Relaxed structures: Fm-3m LiI(100) on Fm-3m NaBr(100)

1 cell of LiI(100) on 1 of NaBr(100), with [01-1] along [011]; the film is strained by −1.3% and −1.3% in the plane and +1.1% along its normal. The learned potential PET-MAD placed the film on the substrate, for up to three pairs of terminations. DFT then relaxed up to 6 Å on each side of the interface, with the rest of the substrate held and the rest of the film rigid, and the same atoms of each slab alone.

The interface (7 Br, 7 I, 7 Li and 7 Na atoms), relaxed in r2SCAN+rVV10:
28
Lattice="4.165 0 0 0 4.165 0 0 0 51.84" pbc="T T F"
Br 2.084 2.077 6.54
Na 0.003 4.162 6.67
Na 2.091 2.085 9.531
Br 0 4.162 9.569
Na 0 0 12.501
Br 2.083 2.083 12.501
Br 0 0 15.446
Na 2.083 2.083 15.446
Na 0 0 18.392
Br 2.083 2.083 18.392
Br 4.16 0.019 21.315
Na 2.078 2.102 21.354
Na 4.154 0.035 24.227
Br 2.071 2.119 24.304
Li 2.066 2.127 27.154
I 4.152 0.049 27.293
I 2.062 2.144 30.249
Li 4.139 0.06 30.309
I 4.149 0.065 33.267
Li 2.067 2.147 33.267
Li 4.149 0.065 36.286
I 2.067 2.147 36.286
I 4.149 0.065 39.305
Li 2.067 2.147 39.305
I 2.073 2.146 42.245
Li 4.163 0.071 42.387
Li 2.07 2.147 45.048
I 4.152 0.06 45.334

The strained slab of Fm-3m LiI(100) alone (7 I and 7 Li atoms), relaxed in r2SCAN+rVV10:
14
Lattice="4.165 0 0 0 4.165 0 0 0 32" pbc="T T F"
I 4.158 0.072 6.949
Li 2.073 2.152 7.244
Li 4.148 0.071 9.876
I 2.069 2.154 10.043
I 4.151 0.075 12.985
Li 2.068 2.157 12.985
Li 4.151 0.075 16.004
I 2.068 2.157 16.004
I 4.151 0.075 19.023
Li 2.068 2.157 19.023
I 2.075 2.156 21.963
Li 4.165 0.081 22.105
Li 2.071 2.157 24.766
I 4.154 0.07 25.051
